Relaxed surfaces of IrSnS (P21/c)

Miller indices refer to the conventional cell with roughly a = 6.3 Å, b = 6.2 Å, c = 6.3 Å, beta = 113.0°. A slab's termination, or an adsorbate's site, needn't be the most stable one. Unless it was free, the lattice is the bulk crystal's, which may come from another functional.

A (001) slab (8 Ir, 8 S and 8 Sn atoms), relaxed in r2SCAN:
24
Lattice="6.1999 0 0 0 6.2602 0 0 0 24.5227" pbc="T T F"
Sn 5.321 3.038 7.418
S 3.92 5.99 7.422
Ir 3.05 1.841 7.722
S 0.87 1.21 8.162
Ir 6.055 5.34 8.292
Sn 2.286 4.307 8.485
Sn 3.899 1.898 10.164
S 5.393 4.908 10.408
Ir 0.087 0.82 10.477
Ir 3.18 4.279 11.119
S 2.271 0.163 11.193
Sn 0.817 3.181 11.517
Sn 5.383 0.775 13.006
S 3.929 3.792 13.33
Ir 3.02 5.937 13.404
Ir 6.113 3.135 14.046
S 0.807 5.307 14.115
Sn 2.301 2.058 14.359
Sn 3.914 5.909 16.038
Ir 0.145 4.876 16.23
S 5.33 2.745 16.361
Ir 3.15 2.114 16.801
Sn 0.879 0.917 17.104
S 2.28 4.225 17.101

A (100) slab (8 Ir, 8 S and 8 Sn atoms), relaxed in r2SCAN:
24
Lattice="6.1999 0 0 0 6.2739 0 0 0 24.2406" pbc="T T F"
S 2.242 2.28 7.202
S 0.858 5.417 7.202
Ir 2.884 0.138 7.633
Ir 0.216 3.275 7.633
Sn 5.384 0.881 8.243
Sn 3.916 4.018 8.243
Sn 0.844 3.108 10.122
Sn 2.256 6.245 10.122
Ir 6.095 0.776 10.944
Ir 3.205 3.913 10.944
S 3.912 1.671 11.233
S 5.388 4.808 11.233
S 0.812 1.466 13.008
S 2.288 4.603 13.008
Ir 2.995 2.361 13.297
Ir 0.105 5.498 13.297
Sn 3.944 0.029 14.119
Sn 5.356 3.166 14.119
Sn 2.284 2.256 15.997
Sn 0.816 5.393 15.997
Ir 5.984 2.999 16.607
Ir 3.316 6.136 16.607
S 5.342 0.857 17.038
S 3.958 3.994 17.038

A (010) slab (8 Ir, 8 S and 8 Sn atoms), relaxed in r2SCAN:
24
Lattice="6.2739 0 0 2.3 5.8224 0 0 0 25.2658" pbc="T T F"
Sn 5.261 3.635 7.049
S 1.437 0.956 7.223
Ir 5.575 1.15 8.03
Ir 3.105 4.755 8.236
S 7.051 4.924 8.706
Sn 3.164 2.084 8.771
Sn 6.313 2.077 10.304
S 4.004 4.927 10.255
Ir 6.204 4.638 11.004
Ir 2.394 1.178 11.154
S 4.639 0.85 11.887
Sn 2.299 3.762 11.9
S 1.502 0.85 13.379
Sn 5.436 3.762 13.365
Ir 5.531 1.178 14.111
Ir 3.067 4.638 14.262
Sn 3.176 2.077 14.962
S 7.141 4.927 15.011
Sn 6.3 2.084 16.495
S 3.915 4.924 16.56
Ir 6.242 4.755 17.03
Ir 2.438 1.15 17.235
S 4.574 0.956 18.043
Sn 2.124 3.635 18.217

A (11-1) slab (12 Ir, 12 S and 12 Sn atoms), relaxed in r2SCAN:
36
Lattice="7.0493 0 0 3.5369 8.0804 0 0 0 25.9457" pbc="T T F"
S 7.056 5.707 7.315
Sn 3.442 6.016 7.641
S 5.395 2.484 8.242
Sn 1.69 2.329 8.5
Ir 5.659 4.764 8.922
Ir 6.669 0.66 9.01
Ir 8.423 4.884 9.077
Ir 3.959 0.939 9.175
Sn 5.451 7.362 9.495
S 8.696 7.127 9.853
Sn 3.582 4.541 10.561
S 6.902 4.299 10.803
S 3.593 1.957 11.156
Sn 6.979 1.749 11.372
S 5.4 7.188 12.173
Sn 8.737 7.003 12.458
Ir 2.109 1.386 12.899
Ir 4.916 1.482 13.047
Ir 6.678 5.38 12.95
Ir 3.883 5.568 12.995
Sn 1.825 3.945 13.487
S 5.162 3.76 13.773
Sn 7.095 1.119 14.574
S 3.431 0.911 14.79
S 3.66 6.649 15.143
Sn 6.979 6.407 15.384
S 1.866 3.822 16.092
Sn 5.111 3.586 16.45
Ir 3.065 1.929 16.771
Ir 7.405 2.208 16.936
Ir 9.188 6.065 16.869
Ir 4.903 6.185 17.024
Sn 5.335 0.539 17.445
S 1.63 0.384 17.704
Sn 7.119 4.933 18.304
S 3.506 5.242 18.631
